Relaxed surfaces of FePLa2TiN3 (P4/nmm)

Miller indices refer to the conventional cell with roughly a = 3.9 Å, c = 15.6 Å. A slab's termination, or an adsorbate's site, needn't be the most stable one. Unless it was free, the lattice is the bulk crystal's, which may come from another functional.

A (001) slab (4 Fe, 8 La, 12 N, 4 P and 4 Ti atoms, net moment 1.7 μB), relaxed in r2SCAN with the first 10 atoms held:
32
Lattice="5.5946 0 0 0 5.635 0 0 0 29.5798" pbc="T T F"
N 1.399 0 13.517
N 4.196 0 13.517
N 1.399 2.817 13.517
N 4.196 2.817 13.517
Ti 0 1.409 13.917
Ti 2.797 4.226 13.917
La 2.797 1.409 15.54
La 0 4.226 15.54
N 0 1.409 15.816
N 2.797 4.226 15.816
P 2.797 1.409 8.064
P 0 4.226 8.064
Fe 1.399 0 9.111
Fe 4.196 0 9.111
Fe 1.399 2.817 9.111
Fe 4.196 2.817 9.111
P 0 1.409 10.298
P 2.797 4.226 10.298
La 2.797 1.409 12.027
La 0 4.226 12.027
N 2.797 1.409 18.041
N 0 4.226 18.041
La 0 1.409 18.243
La 2.797 4.226 18.243
Ti 2.797 1.409 19.938
Ti 0 4.226 19.938
N 1.399 0 20.366
N 4.196 0 20.366
N 1.399 2.817 20.366
N 4.196 2.817 20.366
La 0 1.409 21.742
La 2.797 4.226 21.742

A (001) slab (4 Fe, 8 La, 12 N, 4 P and 4 Ti atoms), relaxed in r2SCAN:
32
Lattice="5.5946 0 0 0 5.635 0 0 0 29.2026" pbc="T T F"
N 2.797 1.409 7.85
N 0 4.226 7.85
La 0 1.409 8.133
La 2.797 4.226 8.133
Ti 2.797 1.409 9.698
Ti 0 4.226 9.698
N 1.399 0 10.098
N 4.196 0 10.098
N 1.399 2.817 10.098
N 4.196 2.817 10.098
La 0 1.409 11.572
La 2.797 4.226 11.572
P 2.797 1.409 13.387
P 0 4.226 13.387
Fe 1.399 0 14.601
Fe 4.196 0 14.601
Fe 1.399 2.817 14.601
Fe 4.196 2.817 14.601
P 0 1.409 15.816
P 2.797 4.226 15.816
La 2.797 1.409 17.63
La 0 4.226 17.63
N 1.399 0 19.105
N 4.196 0 19.105
N 1.399 2.817 19.105
N 4.196 2.817 19.105
Ti 0 1.409 19.505
Ti 2.797 4.226 19.505
La 2.797 1.409 21.069
La 0 4.226 21.069
N 0 1.409 21.352
N 2.797 4.226 21.352

A (102) slab (12 Fe, 24 La, 36 N, 12 P and 12 Ti atoms, net moment 2 μB), relaxed in r2SCAN:
96
Lattice="7.9406 0 0 -0.0571 17.6417 0 0 0 27.559" pbc="T T F"
N 3 3.583 7.827
N 6.969 3.583 7.829
Ti 1.018 3.962 8.177
Ti 4.991 3.967 8.177
La 3 1.404 8.937
La 6.962 1.399 8.943
N 1.023 5.453 9.328
N 4.995 5.458 9.329
N 1.014 2.603 9.542
N 4.982 2.609 9.544
Fe 6.84 15.367 9.689
Fe 2.873 15.419 9.824
P 4.858 16.519 9.816
P 0.856 16.492 9.916
La 1.034 7.643 10.112
La 5.008 7.651 10.114
La 3.01 4.474 10.554
La 6.981 4.474 10.556
N 3.02 9.542 10.703
N 6.987 9.534 10.7
P 6.938 13.336 10.703
P 2.954 13.371 10.724
Fe 0.947 14.495 11.215
Fe 4.994 14.549 11.193
N 3.001 1.744 11.348
N 6.97 1.754 11.355
La 1.035 10.896 11.36
La 4.997 10.903 11.369
Ti 1.02 2.07 11.583
Ti 4.99 2.071 11.584
N 3.015 6.726 11.592
N 6.997 6.725 11.596
Ti 3.023 8.443 12.413
Ti 6.998 8.446 12.413
N 1.027 3.745 12.488
N 4.992 3.746 12.491
La 2.939 17.167 12.501
La 6.911 17.175 12.518
N 1.04 8.79 12.586
N 5.009 8.779 12.582
Fe 6.927 13.64 12.977
Fe 2.962 13.662 12.983
N 1.02 0.855 13.158
N 4.99 0.853 13.155
La 1.041 6.027 13.547
La 5.011 6.025 13.546
P 0.966 14.751 13.541
P 4.963 14.769 13.545
La 3.015 2.68 14.012
La 6.986 2.682 14.013
P 3.033 11.598 14.018
P 6.976 11.58 14.014
N 3.036 7.852 14.401
N 7.007 7.854 14.404
Fe 1.037 12.687 14.576
Fe 5.012 12.709 14.582
La 5.029 9.174 15.041
N 2.959 17.559 14.973
N 6.93 17.57 14.977
Ti 1.033 0.264 15.146
Ti 4.999 0.261 15.146
N 3.029 4.962 15.071
N 7.005 4.961 15.068
La 1.06 9.182 15.058
N 1.041 1.981 15.967
N 5 1.982 15.963
Ti 3.036 6.637 15.976
Ti 7.007 6.636 15.975
N 1.055 6.963 16.211
N 5.026 6.953 16.204
La 6.942 15.446 16.191
La 2.964 15.453 16.199
Fe 3.052 11.854 16.344
Fe 6.946 11.799 16.366
P 1.045 12.978 16.835
P 5.001 13.012 16.856
N 0.979 16.807 16.856
N 4.953 16.814 16.859
La 1.046 4.233 17.005
La 5.016 4.233 17.003
La 3.022 1.064 17.448
La 6.988 1.056 17.445
P 3.143 9.857 17.643
P 7.081 9.83 17.743
Fe 1.126 10.93 17.735
Fe 5.1 10.982 17.87
N 3.042 6.104 18.017
N 7.014 6.098 18.015
N 7.001 3.249 18.23
N 3.033 3.254 18.231
La 1.056 7.303 18.622
La 5.034 7.308 18.616
Ti 3.038 4.745 19.382
Ti 7.005 4.74 19.382
N 1.056 5.124 19.732
N 5.027 5.124 19.73

A (101) slab (12 Fe, 24 La, 36 N, 12 P and 12 Ti atoms), relaxed in r2SCAN:
96
Lattice="7.9406 0 0 3.9417 16.2463 0 0 0 26.9236" pbc="T T F"
N 3.014 4.141 7.821
N 6.984 4.141 7.821
Ti 4.997 4.578 8.074
Ti 8.967 4.578 8.074
P 6.856 14.501 8.47
P 10.826 14.501 8.47
N 4.998 6.282 8.88
N 8.968 6.282 8.88
Fe 4.88 15.265 9.062
Fe 8.85 15.265 9.062
La 4.996 8.582 9.165
La 8.967 8.582 9.165
La 3.011 2.219 9.323
La 6.981 2.219 9.323
N 2.999 10.614 9.328
N 6.969 10.614 9.328
N 1.028 3.539 9.696
N 4.999 3.539 9.696
La 4.979 12.045 9.661
La 8.949 12.045 9.661
La 3.013 5.581 10.282
La 6.983 5.581 10.282
Fe 6.934 15.054 10.701
Fe 10.905 15.054 10.701
N 3.009 8.032 10.782
N 6.979 8.032 10.782
P 1.013 0.038 11.043
P 4.983 0.038 11.043
Ti 3.009 9.882 11.23
Ti 6.979 9.882 11.23
N 4.991 10.259 11.322
N 8.962 10.259 11.322
N 3.017 3.103 11.656
N 6.987 3.103 11.656
Ti 1.032 3.468 11.803
Ti 5.003 3.468 11.803
P 6.958 13.323 12.204
P 10.928 13.323 12.204
N 5.003 5.304 12.327
N 8.974 5.304 12.327
Fe 4.962 14.514 12.529
Fe 8.932 14.514 12.529
La 5.004 7.766 12.878
La 8.974 7.766 12.878
La 3.023 1.206 13.277
La 6.993 1.206 13.277
N 3.015 9.72 13.296
N 6.985 9.72 13.296
N 1.041 2.645 13.628
N 5.011 2.645 13.628
La 5.003 11.16 13.646
La 8.974 11.16 13.646
La 3.022 4.599 14.046
La 6.993 4.599 14.046
Fe 7.006 14.097 14.394
Fe 10.976 14.097 14.394
N 3.023 7.062 14.597
N 6.993 7.062 14.597
P 5.01 15.289 14.72
P 8.98 15.289 14.72
Ti 3.024 8.897 15.12
Ti 6.994 8.897 15.12
N 5.009 9.263 15.267
N 8.979 9.263 15.267
N 3.035 2.106 15.602
N 7.005 2.106 15.602
Ti 1.047 2.483 15.694
Ti 5.018 2.483 15.694
P 3.043 12.327 15.881
P 7.013 12.327 15.881
N 5.018 4.334 16.141
N 8.988 4.334 16.141
Fe 5.034 13.558 16.223
Fe 9.004 13.558 16.223
La 5.013 6.784 16.641
La 8.983 6.784 16.641
N 3.028 8.826 17.228
N 6.998 8.826 17.228
La 3.047 0.32 17.263
La 7.017 0.32 17.263
N 1.057 1.752 17.596
N 5.028 1.752 17.596
La 5.015 10.146 17.6
La 8.985 10.146 17.6
La 3.03 3.784 17.759
La 7 3.784 17.759
Fe 7.088 13.347 17.862
Fe 11.058 13.347 17.862
N 3.028 6.084 18.043
N 6.998 6.084 18.043
P 5.112 14.111 18.454
P 9.082 14.111 18.454
Ti 3.029 7.788 18.85
Ti 7 7.788 18.85
N 5.012 8.225 19.103
N 8.982 8.225 19.103

A (100) slab (12 Fe, 24 La, 36 N, 12 P and 12 Ti atoms), relaxed in r2SCAN:
96
Lattice="7.9406 0 0 0 15.7537 0 0 0 25.5654" pbc="T T F"
N 1.04 10.964 7.661
N 5.01 10.964 7.661
N 1.028 4.325 7.815
N 4.998 4.325 7.815
Ti 3.025 10.522 7.81
Ti 6.995 10.522 7.81
P 2.923 14.924 7.811
P 6.893 14.924 7.811
La 3.015 2.936 7.941
La 6.985 2.936 7.941
La 3.023 6.41 8.089
La 6.993 6.41 8.089
N 3.026 8.691 8.259
N 6.996 8.691 8.259
Fe 0.947 15.704 8.311
Fe 4.917 15.704 8.311
La 1.037 12.607 9.449
La 5.007 12.607 9.449
N 3.027 11.195 9.621
N 6.997 11.195 9.621
N 1.036 6.607 9.757
N 5.006 6.607 9.757
La 1.041 9.121 9.773
La 5.012 9.121 9.773
Fe 3.004 0.107 9.923
Fe 6.975 0.107 9.923
N 3.019 4.344 9.853
N 6.99 4.344 9.853
Ti 1.036 4.713 9.866
Ti 5.006 4.713 9.866
P 1.017 1.376 10.015
P 4.987 1.376 10.015
N 1.047 11.261 11.642
N 5.018 11.261 11.642
Ti 3.033 10.864 11.678
Ti 7.003 10.864 11.678
N 3.033 8.963 11.841
N 7.003 8.963 11.841
P 3.013 14.529 11.766
P 6.983 14.529 11.766
Fe 1.015 15.745 11.838
Fe 4.985 15.745 11.838
N 1.043 4.474 11.898
N 5.013 4.474 11.898
La 3.032 6.448 11.903
La 7.002 6.448 11.903
La 3.026 2.987 11.97
La 6.996 2.987 11.97
La 1.059 12.767 13.596
La 5.029 12.767 13.596
Fe 3.069 0.008 13.727
Fe 7.04 0.008 13.727
N 1.051 6.79 13.725
N 5.022 6.79 13.725
La 1.052 9.306 13.663
La 5.023 9.306 13.663
N 3.042 11.279 13.668
N 7.012 11.279 13.668
P 1.072 1.225 13.799
P 5.042 1.225 13.799
N 3.037 4.493 13.923
N 7.007 4.493 13.923
Ti 1.052 4.89 13.887
Ti 5.022 4.89 13.887
P 3.068 14.378 15.55
P 7.038 14.378 15.55
Fe 1.08 15.647 15.642
Fe 5.05 15.647 15.642
Ti 3.049 11.041 15.699
Ti 7.019 11.041 15.699
N 1.065 11.409 15.712
N 5.035 11.409 15.712
La 3.043 6.633 15.792
La 7.013 6.633 15.792
N 3.048 9.147 15.808
N 7.019 9.147 15.808
N 1.058 4.559 15.945
N 5.028 4.559 15.945
La 3.047 3.146 16.116
La 7.018 3.146 16.116
Fe 3.138 0.05 17.254
Fe 7.108 0.05 17.254
N 1.059 7.063 17.306
N 5.029 7.063 17.306
La 1.061 9.344 17.477
La 5.032 9.344 17.477
La 1.07 12.818 17.625
La 5.04 12.818 17.625
P 1.161 0.829 17.755
P 5.132 0.829 17.755
Ti 1.059 5.231 17.755
Ti 5.03 5.231 17.755
N 3.057 11.429 17.75
N 7.027 11.429 17.75
N 3.045 4.79 17.904
N 7.015 4.79 17.904
